Relaxed structures from a DFT study of these cases:
- a single Ru adatom on bare AlN(10-10)
- a 2-atom Ru cluster on bare AlN(10-10)
- a 3-atom Ru cluster on bare AlN(10-10)
- a 4-atom Ru cluster on bare AlN(10-10)
- a 5-atom Ru cluster on bare AlN(10-10)
- a 6-atom Ru cluster on bare AlN(10-10)

They can include metastable forms and reference structures, such as a clean host or a free molecule. Learned potentials proposed many of the starting structures, and made any amorphous part.

A slab (Al48N48Ru, net moment 2 μB), relaxed in r2SCAN+rVV10 with the first 48 atoms held:
97
Lattice="10.556 0 0 -4.6852 8.7729 0 0 0 27.4" pbc="T T F"
N 8.3 0.931 2
N 0.482 2.393 2
N 3.22 3.856 2
N 5.958 5.318 2
N -1.861 6.78 2
N 0.877 8.242 2
Al 1.306 0.851 2.201
Al 4.044 2.313 2.201
Al 6.782 3.775 2.201
Al -1.037 5.237 2.201
Al 1.701 6.699 2.201
Al 4.439 8.161 2.201
Al 6.656 0.716 2.763
N 3.024 0.928 2.84
Al -1.162 2.178 2.763
N 5.762 2.39 2.84
Al 1.576 3.64 2.763
N -2.057 3.853 2.84
Al 4.313 5.102 2.763
N 0.681 5.315 2.84
Al -3.505 6.564 2.763
N 3.419 6.777 2.84
Al -0.767 8.026 2.763
N -4.399 8.239 2.84
N 6.92 0.221 4.64
N -0.898 1.683 4.64
N 1.84 3.146 4.64
N 4.577 4.608 4.64
N -3.241 6.07 4.64
N -0.503 7.532 4.64
Al -0.01 0.019 4.68
Al 2.728 1.482 4.68
Al 5.466 2.944 4.68
Al -2.352 4.406 4.68
Al 0.386 5.868 4.68
Al 3.124 7.33 4.68
Al 5.277 0.003 5.512
N 1.644 0.218 5.535
Al 8.015 1.465 5.512
N 4.381 1.681 5.535
Al 0.197 2.927 5.512
N 7.119 3.143 5.535
Al 2.935 4.389 5.512
N -0.699 4.605 5.535
Al 5.672 5.852 5.512
N 2.039 6.067 5.535
Al -2.146 7.314 5.512
N 4.776 7.529 5.535
N 8.3 0.954 7.322
Al 4.097 2.198 7.343
N 0.481 2.421 7.34
Al 6.847 3.667 7.343
N 3.202 3.87 7.307
N 5.955 5.34 7.307
Al 1.751 6.579 7.329
N -1.883 6.796 7.34
Al 4.511 8.053 7.329
N 0.858 8.255 7.322
Al 1.363 0.732 7.36
Al -0.97 5.123 7.359
Al 6.632 0.761 8.146
N 3.005 0.954 8.232
Al -1.174 2.22 8.188
N 5.754 2.406 8.187
Al 1.583 3.68 8.219
N -2.068 3.883 8.232
Al 4.303 5.122 8.155
N 0.682 5.347 8.248
Al 7.014 6.581 8.219
N 3.407 6.798 8.169
Al -0.795 8.059 8.188
N 6.129 8.256 8.248
N 4.607 4.552 9.895
Al 3.125 7.326 9.944
N 6.926 0.21 9.979
N -0.878 1.655 10.037
N -0.491 7.499 10.037
Al 2.737 1.46 10.117
Al 5.485 2.907 10.052
N 1.878 3.158 10.072
Al -2.338 4.386 10.116
Al 0.418 5.829 10.121
N 7.285 6.045 10.072
Al 5.875 8.744 10.121
Al 5.213 0.126 10.643
Al 7.948 1.588 10.643
Al 0.152 3.046 10.679
Al -2.219 7.417 10.679
N 4.397 1.667 10.849
N 7.121 3.123 10.849
Al 3.011 4.469 10.828
Al 5.566 5.83 10.828
N 1.647 0.195 10.88
N -0.681 4.589 10.88
N 2.1 6.089 10.876
N 4.724 7.489 10.875
Ru 3.657 6.346 12.403

A slab (Al48N48Ru), relaxed in PBEsol with the first 48 atoms held:
97
Lattice="10.556 0 0 -4.6852 8.7729 0 0 0 27.4" pbc="T T F"
N 8.3 0.931 2
N 0.482 2.393 2
N 3.22 3.856 2
N 5.958 5.318 2
N -1.861 6.78 2
N 0.877 8.242 2
Al 1.306 0.851 2.201
Al 4.044 2.313 2.201
Al 6.782 3.775 2.201
Al -1.037 5.237 2.201
Al 1.701 6.699 2.201
Al 4.439 8.161 2.201
Al 6.656 0.716 2.763
N 3.024 0.928 2.84
Al -1.162 2.178 2.763
N 5.762 2.39 2.84
Al 1.576 3.64 2.763
N -2.057 3.853 2.84
Al 4.313 5.102 2.763
N 0.681 5.315 2.84
Al -3.505 6.564 2.763
N 3.419 6.777 2.84
Al -0.767 8.026 2.763
N -4.399 8.239 2.84
N 6.92 0.221 4.64
N -0.898 1.683 4.64
N 1.84 3.146 4.64
N 4.577 4.608 4.64
N -3.241 6.07 4.64
N -0.503 7.532 4.64
Al -0.01 0.019 4.68
Al 2.728 1.482 4.68
Al 5.466 2.944 4.68
Al -2.352 4.406 4.68
Al 0.386 5.868 4.68
Al 3.124 7.33 4.68
Al 5.277 0.003 5.512
N 1.644 0.218 5.535
Al 8.015 1.465 5.512
N 4.381 1.681 5.535
Al 0.197 2.927 5.512
N 7.119 3.143 5.535
Al 2.935 4.389 5.512
N -0.699 4.605 5.535
Al 5.672 5.852 5.512
N 2.039 6.067 5.535
Al -2.146 7.314 5.512
N 4.776 7.529 5.535
N 8.302 0.956 7.325
Al 4.096 2.197 7.348
N 0.481 2.423 7.348
Al 6.849 3.667 7.348
N 3.2 3.869 7.309
N 5.957 5.342 7.308
Al 1.75 6.578 7.333
N -1.885 6.797 7.348
Al 4.513 8.053 7.334
N 0.855 8.254 7.325
Al 1.362 0.729 7.369
Al -0.967 5.123 7.369
Al 6.631 0.762 8.151
N 3.003 0.957 8.249
Al -1.173 2.219 8.203
N 5.753 2.406 8.194
Al 1.587 3.678 8.237
N -2.069 3.886 8.249
Al 4.303 5.121 8.158
Al 7.013 6.576 8.237
N 3.407 6.798 8.168
Al -0.795 8.059 8.203
N 0.685 5.349 8.27
N 6.126 8.255 8.27
N 4.613 4.541 9.891
Al 3.118 7.339 9.939
N 6.92 0.221 9.981
Al 2.737 1.458 10.136
N -0.876 1.655 10.054
Al 5.49 2.899 10.061
N 1.885 3.162 10.095
Al -2.337 4.386 10.136
Al 0.424 5.83 10.143
N 7.277 6.041 10.095
N -0.491 7.498 10.054
Al 5.871 8.74 10.143
Al 5.211 0.13 10.664
Al 7.946 1.591 10.663
Al 0.153 3.05 10.696
Al -2.223 7.418 10.696
N 1.64 0.2 10.917
N 4.393 1.676 10.885
N 7.117 3.13 10.885
Al 3.033 4.471 10.851
N -0.682 4.597 10.917
Al 5.55 5.816 10.851
N 2.109 6.096 10.896
N 4.713 7.487 10.896
Ru 3.593 6.451 12.276

A slab (Al48N48Ru), relaxed in rev-vdW-DF2 with the first 48 atoms held:
97
Lattice="10.556 0 0 -4.6852 8.7729 0 0 0 27.4" pbc="T T F"
N 8.3 0.931 2
N 0.482 2.393 2
N 3.22 3.856 2
N 5.958 5.318 2
N -1.861 6.78 2
N 0.877 8.242 2
Al 1.306 0.851 2.201
Al 4.044 2.313 2.201
Al 6.782 3.775 2.201
Al -1.037 5.237 2.201
Al 1.701 6.699 2.201
Al 4.439 8.161 2.201
Al 6.656 0.716 2.763
N 3.024 0.928 2.84
Al -1.162 2.178 2.763
N 5.762 2.39 2.84
Al 1.576 3.64 2.763
N -2.057 3.853 2.84
Al 4.313 5.102 2.763
N 0.681 5.315 2.84
Al -3.505 6.564 2.763
N 3.419 6.777 2.84
Al -0.767 8.026 2.763
N -4.399 8.239 2.84
N 6.92 0.221 4.64
N -0.898 1.683 4.64
N 1.84 3.146 4.64
N 4.577 4.608 4.64
N -3.241 6.07 4.64
N -0.503 7.532 4.64
Al -0.01 0.019 4.68
Al 2.728 1.482 4.68
Al 5.466 2.944 4.68
Al -2.352 4.406 4.68
Al 0.386 5.868 4.68
Al 3.124 7.33 4.68
Al 5.277 0.003 5.512
N 1.644 0.218 5.535
Al 8.015 1.465 5.512
N 4.381 1.681 5.535
Al 0.197 2.927 5.512
N 7.119 3.143 5.535
Al 2.935 4.389 5.512
N -0.699 4.605 5.535
Al 5.672 5.852 5.512
N 2.039 6.067 5.535
Al -2.146 7.314 5.512
N 4.776 7.529 5.535
N 8.302 0.956 7.331
N 3.2 3.869 7.316
N 5.957 5.342 7.315
Al 1.75 6.577 7.339
Al 4.513 8.053 7.339
N 0.856 8.254 7.331
Al 1.363 0.729 7.375
Al 4.097 2.196 7.355
N 0.48 2.422 7.353
Al 6.849 3.666 7.354
Al -0.967 5.122 7.375
N -1.884 6.797 7.353
Al 6.632 0.761 8.165
Al -1.173 2.218 8.216
N 5.753 2.407 8.207
Al 1.586 3.676 8.249
Al 4.304 5.119 8.174
Al 7.015 6.576 8.249
N 3.407 6.798 8.179
Al -0.794 8.058 8.216
N 3.002 0.956 8.262
N -2.068 3.886 8.262
N 0.685 5.349 8.283
N 6.126 8.255 8.283
N 4.612 4.544 9.915
N 6.922 0.217 9.999
Al 3.121 7.335 9.954
N -0.876 1.653 10.073
Al 5.49 2.9 10.079
N 1.884 3.158 10.111
N 7.28 6.04 10.111
N -0.49 7.497 10.073
Al 2.737 1.456 10.155
Al -2.336 4.384 10.155
Al 0.425 5.83 10.163
Al 5.871 8.739 10.163
Al 5.217 0.123 10.701
Al 7.949 1.582 10.701
Al 0.158 3.041 10.736
Al -2.218 7.409 10.736
N 1.642 0.195 10.937
N 4.396 1.671 10.902
N 7.119 3.125 10.902
Al 3.032 4.463 10.883
N -0.678 4.593 10.937
Al 5.557 5.811 10.883
N 2.118 6.092 10.908
N 4.712 7.478 10.907
Ru 3.601 6.437 12.338

A slab (Al48N48Ru2, net moment 2 μB), relaxed in r2SCAN+rVV10 with the first 48 atoms held:
98
Lattice="10.556 0 0 -4.6852 8.7729 0 0 0 27.4" pbc="T T F"
N 8.3 0.931 2
N 0.482 2.393 2
N 3.22 3.856 2
N 5.958 5.318 2
N -1.861 6.78 2
N 0.877 8.242 2
Al 1.306 0.851 2.201
Al 4.044 2.313 2.201
Al 6.782 3.775 2.201
Al -1.037 5.237 2.201
Al 1.701 6.699 2.201
Al 4.439 8.161 2.201
Al 6.656 0.716 2.763
N 3.024 0.928 2.84
Al -1.162 2.178 2.763
N 5.762 2.39 2.84
Al 1.576 3.64 2.763
N -2.057 3.853 2.84
Al 4.313 5.102 2.763
N 0.681 5.315 2.84
Al -3.505 6.564 2.763
N 3.419 6.777 2.84
Al -0.767 8.026 2.763
N -4.399 8.239 2.84
N 6.92 0.221 4.64
N -0.898 1.683 4.64
N 1.84 3.146 4.64
N 4.577 4.608 4.64
N -3.241 6.07 4.64
N -0.503 7.532 4.64
Al -0.01 0.019 4.68
Al 2.728 1.482 4.68
Al 5.466 2.944 4.68
Al -2.352 4.406 4.68
Al 0.386 5.868 4.68
Al 3.124 7.33 4.68
Al 5.277 0.003 5.512
N 1.644 0.218 5.535
Al 8.015 1.465 5.512
N 4.381 1.681 5.535
Al 0.197 2.927 5.512
N 7.119 3.143 5.535
Al 2.935 4.389 5.512
N -0.699 4.605 5.535
Al 5.672 5.852 5.512
N 2.039 6.067 5.535
Al -2.146 7.314 5.512
N 4.776 7.529 5.535
Al 1.364 0.731 7.346
N 8.277 0.944 7.331
Al 4.111 2.199 7.346
N 0.466 2.408 7.322
N 3.216 3.877 7.322
Al -0.977 5.131 7.336
N 5.959 5.344 7.331
Al 1.756 6.591 7.336
N -1.869 6.799 7.306
N 0.866 8.26 7.306
Al 6.847 3.66 7.351
Al 4.498 8.043 7.352
Al 6.61 0.741 8.207
N 2.997 0.978 8.202
Al 9.376 2.193 8.181
N 5.75 2.423 8.226
Al 1.572 3.646 8.171
N -2.048 3.876 8.237
Al 4.31 5.125 8.181
N 0.681 5.315 8.222
Al -3.5 6.617 8.207
N 3.394 6.782 8.238
Al -0.802 8.091 8.17
N 6.136 8.267 8.226
N -0.509 7.542 9.901
N 6.922 0.195 10.022
N -0.882 1.659 10.032
N 1.859 3.109 10.021
N 4.589 4.581 10.032
Al 0.364 5.909 9.995
N -3.22 6.054 10.022
Al 2.781 1.382 10.103
Al 5.482 2.866 10.116
Al 8.174 4.38 10.069
Al 3.162 7.341 10.069
Al -4.639 8.736 10.115
Al 7.944 1.563 10.661
Al 0.177 2.977 10.692
Al 2.904 4.434 10.692
Al 5.631 5.965 10.661
N 1.674 0.166 10.872
N 4.408 1.626 10.871
N 7.142 3.123 10.877
N -0.665 4.58 10.915
N 2.04 6.025 10.915
Al -2.107 7.358 10.918
N 4.78 7.5 10.877
Al 0.534 8.768 10.918
Ru -0.852 5.779 12.51
Ru 1.149 6.847 12.511

A slab (Al48N48Ru2, net moment 2 μB), relaxed in PBEsol with the first 48 atoms held:
98
Lattice="10.556 0 0 -4.6852 8.7729 0 0 0 27.4" pbc="T T F"
N 8.3 0.931 2
N 0.482 2.393 2
N 3.22 3.856 2
N 5.958 5.318 2
N -1.861 6.78 2
N 0.877 8.242 2
Al 1.306 0.851 2.201
Al 4.044 2.313 2.201
Al 6.782 3.775 2.201
Al -1.037 5.237 2.201
Al 1.701 6.699 2.201
Al 4.439 8.161 2.201
Al 6.656 0.716 2.763
N 3.024 0.928 2.84
Al -1.162 2.178 2.763
N 5.762 2.39 2.84
Al 1.576 3.64 2.763
N -2.057 3.853 2.84
Al 4.313 5.102 2.763
N 0.681 5.315 2.84
Al -3.505 6.564 2.763
N 3.419 6.777 2.84
Al -0.767 8.026 2.763
N -4.399 8.239 2.84
N 6.92 0.221 4.64
N -0.898 1.683 4.64
N 1.84 3.146 4.64
N 4.577 4.608 4.64
N -3.241 6.07 4.64
N -0.503 7.532 4.64
Al -0.01 0.019 4.68
Al 2.728 1.482 4.68
Al 5.466 2.944 4.68
Al -2.352 4.406 4.68
Al 0.386 5.868 4.68
Al 3.124 7.33 4.68
Al 5.277 0.003 5.512
N 1.644 0.218 5.535
Al 8.015 1.465 5.512
N 4.381 1.681 5.535
Al 0.197 2.927 5.512
N 7.119 3.143 5.535
Al 2.935 4.389 5.512
N -0.699 4.605 5.535
Al 5.672 5.852 5.512
N 2.039 6.067 5.535
Al -2.146 7.314 5.512
N 4.776 7.529 5.535
N 8.275 0.945 7.336
N 0.464 2.41 7.326
N 3.216 3.879 7.326
Al -0.974 5.13 7.343
N 5.96 5.346 7.336
Al 1.756 6.588 7.343
N -1.869 6.8 7.309
N 0.866 8.26 7.309
Al 1.361 0.732 7.35
Al 4.112 2.201 7.35
Al 6.85 3.66 7.358
Al 4.496 8.041 7.358
Al 6.61 0.739 8.218
N 2.995 0.982 8.211
Al 9.378 2.191 8.194
N 5.75 2.426 8.239
Al 1.574 3.643 8.186
Al 4.311 5.123 8.194
N 0.681 5.315 8.24
Al -3.499 6.616 8.218
Al -0.803 8.094 8.173
N 6.134 8.268 8.239
N -2.046 3.877 8.253
N 3.392 6.782 8.253
N -0.512 7.549 9.908
N 6.918 0.193 10.035
N -0.882 1.655 10.045
N 1.864 3.1 10.033
N 4.592 4.578 10.045
Al 0.362 5.913 10.018
N -3.216 6.056 10.035
Al 2.786 1.374 10.115
Al 5.484 2.862 10.13
Al 8.176 4.378 10.088
Al 3.162 7.338 10.088
Al -4.637 8.732 10.13
Al 7.942 1.563 10.677
Al 0.186 2.963 10.723
Al 2.911 4.419 10.723
Al 5.631 5.966 10.677
N 1.672 0.17 10.909
N 4.406 1.629 10.909
N 7.139 3.127 10.911
Al -2.103 7.354 10.939
N 4.778 7.504 10.911
Al 0.534 8.763 10.939
N -0.661 4.575 10.957
N 2.042 6.019 10.957
Ru -0.848 5.779 12.507
Ru 1.146 6.844 12.507

A slab (Al48N48Ru2, net moment 2 μB), relaxed in rev-vdW-DF2 with the first 48 atoms held:
98
Lattice="10.556 0 0 -4.6852 8.7729 0 0 0 27.4" pbc="T T F"
N 8.3 0.931 2
N 0.482 2.393 2
N 3.22 3.856 2
N 5.958 5.318 2
N -1.861 6.78 2
N 0.877 8.242 2
Al 1.306 0.851 2.201
Al 4.044 2.313 2.201
Al 6.782 3.775 2.201
Al -1.037 5.237 2.201
Al 1.701 6.699 2.201
Al 4.439 8.161 2.201
Al 6.656 0.716 2.763
N 3.024 0.928 2.84
Al -1.162 2.178 2.763
N 5.762 2.39 2.84
Al 1.576 3.64 2.763
N -2.057 3.853 2.84
Al 4.313 5.102 2.763
N 0.681 5.315 2.84
Al -3.505 6.564 2.763
N 3.419 6.777 2.84
Al -0.767 8.026 2.763
N -4.399 8.239 2.84
N 6.92 0.221 4.64
N -0.898 1.683 4.64
N 1.84 3.146 4.64
N 4.577 4.608 4.64
N -3.241 6.07 4.64
N -0.503 7.532 4.64
Al -0.01 0.019 4.68
Al 2.728 1.482 4.68
Al 5.466 2.944 4.68
Al -2.352 4.406 4.68
Al 0.386 5.868 4.68
Al 3.124 7.33 4.68
Al 5.277 0.003 5.512
N 1.644 0.218 5.535
Al 8.015 1.465 5.512
N 4.381 1.681 5.535
Al 0.197 2.927 5.512
N 7.119 3.143 5.535
Al 2.935 4.389 5.512
N -0.699 4.605 5.535
Al 5.672 5.852 5.512
N 2.039 6.067 5.535
Al -2.146 7.314 5.512
N 4.776 7.529 5.535
N 8.276 0.946 7.341
N 0.465 2.41 7.332
N 3.215 3.879 7.332
Al -0.976 5.13 7.348
N 5.958 5.346 7.341
Al 1.757 6.589 7.348
N -1.87 6.801 7.317
N 0.865 8.262 7.317
Al 1.363 0.731 7.357
Al 4.112 2.199 7.357
Al 6.848 3.66 7.364
Al 4.497 8.042 7.364
Al 6.612 0.74 8.23
N 2.996 0.98 8.227
Al 9.378 2.192 8.206
Al 1.573 3.644 8.198
Al 4.31 5.123 8.206
N 0.68 5.316 8.246
Al -3.501 6.615 8.23
Al -0.801 8.09 8.194
N 5.75 2.426 8.252
N -2.048 3.878 8.263
N 3.393 6.784 8.264
N 6.134 8.269 8.252
N -0.51 7.544 9.937
Al 0.365 5.907 10.029
N 6.919 0.194 10.052
Al 2.783 1.379 10.136
N -0.881 1.657 10.063
Al 5.483 2.865 10.15
N 1.862 3.104 10.051
Al 8.178 4.378 10.104
N 4.59 4.579 10.063
N -3.217 6.055 10.052
Al 3.16 7.336 10.104
Al -4.639 8.734 10.149
Al 7.946 1.557 10.713
Al 5.634 5.96 10.713
Al 0.186 2.962 10.759
Al 2.912 4.417 10.759
N 1.672 0.169 10.927
N 4.406 1.629 10.927
N 7.141 3.126 10.928
N 4.778 7.502 10.928
N -0.66 4.58 10.972
N 2.038 6.021 10.972
Al -2.105 7.352 10.97
Al 0.538 8.764 10.969
Ru -0.856 5.774 12.562
Ru 1.155 6.848 12.562

A slab (Al48N48Ru3, net moment 6 μB), relaxed in r2SCAN+rVV10 with the first 48 atoms held:
99
Lattice="10.556 0 0 -4.6852 8.7729 0 0 0 27.4" pbc="T T F"
N 8.3 0.931 2
N 0.482 2.393 2
N 3.22 3.856 2
N 5.958 5.318 2
N -1.861 6.78 2
N 0.877 8.242 2
Al 1.306 0.851 2.201
Al 4.044 2.313 2.201
Al 6.782 3.775 2.201
Al -1.037 5.237 2.201
Al 1.701 6.699 2.201
Al 4.439 8.161 2.201
Al 6.656 0.716 2.763
N 3.024 0.928 2.84
Al -1.162 2.178 2.763
N 5.762 2.39 2.84
Al 1.576 3.64 2.763
N -2.057 3.853 2.84
Al 4.313 5.102 2.763
N 0.681 5.315 2.84
Al -3.505 6.564 2.763
N 3.419 6.777 2.84
Al -0.767 8.026 2.763
N -4.399 8.239 2.84
N 6.92 0.221 4.64
N -0.898 1.683 4.64
N 1.84 3.146 4.64
N 4.577 4.608 4.64
N -3.241 6.07 4.64
N -0.503 7.532 4.64
Al -0.01 0.019 4.68
Al 2.728 1.482 4.68
Al 5.466 2.944 4.68
Al -2.352 4.406 4.68
Al 0.386 5.868 4.68
Al 3.124 7.33 4.68
Al 5.277 0.003 5.512
N 1.644 0.218 5.535
Al 8.015 1.465 5.512
N 4.381 1.681 5.535
Al 0.197 2.927 5.512
N 7.119 3.143 5.535
Al 2.935 4.389 5.512
N -0.699 4.605 5.535
Al 5.672 5.852 5.512
N 2.039 6.067 5.535
Al -2.146 7.314 5.512
N 4.776 7.529 5.535
Al 1.375 0.737 7.344
N 8.282 0.947 7.323
N 0.479 2.417 7.322
Al 6.841 3.668 7.338
N 3.222 3.883 7.332
Al -0.981 5.128 7.338
N 5.948 5.336 7.306
N -1.871 6.798 7.306
Al 4.495 8.041 7.344
N 0.852 8.255 7.332
Al 4.11 2.199 7.351
Al 1.76 6.581 7.351
Al 6.634 0.734 8.181
N 3.014 0.959 8.226
Al -1.169 2.19 8.168
N 5.766 2.416 8.236
Al 1.572 3.668 8.18
N -2.059 3.857 8.225
Al 4.319 5.152 8.209
N 0.658 5.326 8.236
Al -3.536 6.623 8.169
N 3.398 6.802 8.226
Al -0.812 8.049 8.209
N -4.425 8.286 8.196
N -3.243 6.072 9.904
N 6.929 0.189 10.028
N -0.882 1.654 10.012
N 1.861 3.12 10.028
Al -2.363 4.427 10.022
N 4.606 4.598 10.035
N -0.511 7.502 10.034
Al 2.745 1.414 10.111
Al 5.452 2.916 10.079
Al 0.417 5.864 10.078
Al 3.17 7.278 10.111
Al -4.654 8.715 10.083
Al 5.203 0.101 10.664
Al 7.982 1.523 10.67
Al 0.166 2.987 10.67
Al 2.894 4.506 10.664
N 1.65 0.185 10.868
N 4.4 1.662 10.877
N 7.147 3.102 10.917
N -0.681 4.559 10.916
Al 5.701 5.929 10.892
N 2.043 6.041 10.877
Al -2.226 7.332 10.892
N 4.8 7.505 10.869
Ru 6.901 4.406 12.577
Ru -1.626 5.49 12.577
Ru -3.532 6.613 13.565

A slab (Al48N48Ru3, net moment 6 μB), relaxed in r2SCAN+rVV10 with the first 48 atoms held:
99
Lattice="10.556 0 0 -4.6852 8.7729 0 0 0 27.4" pbc="T T F"
N 8.3 0.931 2
N 0.482 2.393 2
N 3.22 3.856 2
N 5.958 5.318 2
N -1.861 6.78 2
N 0.877 8.242 2
Al 1.306 0.851 2.201
Al 4.044 2.313 2.201
Al 6.782 3.775 2.201
Al -1.037 5.237 2.201
Al 1.701 6.699 2.201
Al 4.439 8.161 2.201
Al 6.656 0.716 2.763
N 3.024 0.928 2.84
Al -1.162 2.178 2.763
N 5.762 2.39 2.84
Al 1.576 3.64 2.763
N -2.057 3.853 2.84
Al 4.313 5.102 2.763
N 0.681 5.315 2.84
Al -3.505 6.564 2.763
N 3.419 6.777 2.84
Al -0.767 8.026 2.763
N -4.399 8.239 2.84
N 6.92 0.221 4.64
N -0.898 1.683 4.64
N 1.84 3.146 4.64
N 4.577 4.608 4.64
N -3.241 6.07 4.64
N -0.503 7.532 4.64
Al -0.01 0.019 4.68
Al 2.728 1.482 4.68
Al 5.466 2.944 4.68
Al -2.352 4.406 4.68
Al 0.386 5.868 4.68
Al 3.124 7.33 4.68
Al 5.277 0.003 5.512
N 1.644 0.218 5.535
Al 8.015 1.465 5.512
N 4.381 1.681 5.535
Al 0.197 2.927 5.512
N 7.119 3.143 5.535
Al 2.935 4.389 5.512
N -0.699 4.605 5.535
Al 5.672 5.852 5.512
N 2.039 6.067 5.535
Al -2.146 7.314 5.512
N 4.776 7.529 5.535
Al 1.374 0.737 7.344
N 8.283 0.946 7.322
N 0.479 2.416 7.322
Al 6.841 3.668 7.339
N 3.222 3.882 7.332
Al -0.981 5.128 7.339
N 5.949 5.337 7.306
N -1.871 6.798 7.306
Al 4.496 8.042 7.345
N 0.854 8.255 7.332
Al 4.109 2.198 7.351
Al 1.76 6.581 7.351
Al 6.635 0.735 8.178
N 3.013 0.958 8.226
Al -1.17 2.192 8.166
N 5.765 2.416 8.236
Al 1.572 3.668 8.178
N -2.059 3.858 8.224
Al 4.319 5.152 8.207
N 0.658 5.326 8.236
Al -3.536 6.623 8.168
N 3.4 6.802 8.227
Al -0.811 8.049 8.207
N -4.424 8.286 8.199
N -3.242 6.072 9.904
N 6.929 0.19 10.025
N -0.883 1.655 10.01
N 1.861 3.12 10.026
Al -2.364 4.428 10.022
N 4.605 4.597 10.033
N -0.509 7.502 10.033
Al 2.746 1.414 10.111
Al 5.45 2.915 10.077
Al 0.418 5.865 10.077
Al 3.17 7.278 10.111
Al -4.654 8.716 10.086
Al 5.204 0.1 10.662
Al 7.983 1.523 10.668
Al 0.167 2.987 10.667
Al 2.895 4.505 10.662
N 1.653 0.183 10.868
N 4.401 1.66 10.876
N 7.146 3.103 10.917
N -0.682 4.56 10.917
Al 5.703 5.927 10.892
N 2.044 6.039 10.875
Al -2.225 7.33 10.891
N 4.801 7.503 10.868
Ru 6.901 4.402 12.575
Ru -1.626 5.486 12.576
Ru -3.532 6.612 13.57

A slab (Al48N48Ru3, net moment 6 μB), relaxed in r2SCAN+rVV10 with the first 48 atoms held:
99
Lattice="10.556 0 0 -4.6852 8.7729 0 0 0 27.4" pbc="T T F"
N 8.3 0.931 2
N 0.482 2.393 2
N 3.22 3.856 2
N 5.958 5.318 2
N -1.861 6.78 2
N 0.877 8.242 2
Al 1.306 0.851 2.201
Al 4.044 2.313 2.201
Al 6.782 3.775 2.201
Al -1.037 5.237 2.201
Al 1.701 6.699 2.201
Al 4.439 8.161 2.201
Al 6.656 0.716 2.763
N 3.024 0.928 2.84
Al -1.162 2.178 2.763
N 5.762 2.39 2.84
Al 1.576 3.64 2.763
N -2.057 3.853 2.84
Al 4.313 5.102 2.763
N 0.681 5.315 2.84
Al -3.505 6.564 2.763
N 3.419 6.777 2.84
Al -0.767 8.026 2.763
N -4.399 8.239 2.84
N 6.92 0.221 4.64
N -0.898 1.683 4.64
N 1.84 3.146 4.64
N 4.577 4.608 4.64
N -3.241 6.07 4.64
N -0.503 7.532 4.64
Al -0.01 0.019 4.68
Al 2.728 1.482 4.68
Al 5.466 2.944 4.68
Al -2.352 4.406 4.68
Al 0.386 5.868 4.68
Al 3.124 7.33 4.68
Al 5.277 0.003 5.512
N 1.644 0.218 5.535
Al 8.015 1.465 5.512
N 4.381 1.681 5.535
Al 0.197 2.927 5.512
N 7.119 3.143 5.535
Al 2.935 4.389 5.512
N -0.699 4.605 5.535
Al 5.672 5.852 5.512
N 2.039 6.067 5.535
Al -2.146 7.314 5.512
N 4.776 7.529 5.535
Al 1.367 0.74 7.345
N 8.29 0.952 7.317
Al 4.106 2.198 7.346
N 0.47 2.413 7.317
Al 6.842 3.657 7.338
N 3.202 3.872 7.33
Al -0.972 5.121 7.338
N 5.944 5.332 7.324
Al 1.762 6.584 7.346
N -1.866 6.799 7.324
Al 4.497 8.049 7.345
N 0.873 8.266 7.329
Al 6.657 0.752 8.202
N 3.013 0.957 8.222
Al -1.175 2.202 8.194
N 5.754 2.417 8.225
Al 1.545 3.659 8.202
N -2.069 3.877 8.21
Al 4.286 5.138 8.178
N 0.663 5.336 8.224
Al -3.526 6.604 8.165
N 3.401 6.802 8.222
Al -0.782 8.068 8.177
N -4.41 8.259 8.205
N 6.944 0.208 10.033
N -0.882 1.654 9.975
N 1.837 3.118 10.033
Al -2.338 4.379 10.026
N 4.583 4.583 10.022
N -3.229 6.047 10.006
N -0.485 7.513 10.022
Al 2.747 1.454 10.101
Al 5.465 2.904 10.071
Al 0.419 5.847 10.07
Al 3.135 7.299 10.101
Al -4.68 8.764 10.075
Al 5.607 5.973 10.649
Al -2.21 7.435 10.649
Al 5.231 0.121 10.667
Al 2.862 4.493 10.667
N 1.65 0.201 10.847
Al 8.044 1.492 10.836
Al 0.158 2.918 10.836
N 7.122 3.136 10.842
N -0.695 4.599 10.842
N 4.787 7.515 10.847
N 4.399 1.664 10.873
N 2.043 6.043 10.873
Ru 7.725 2.87 12.845
Ru -0.807 3.951 12.844
Ru -1.259 2.361 14.592
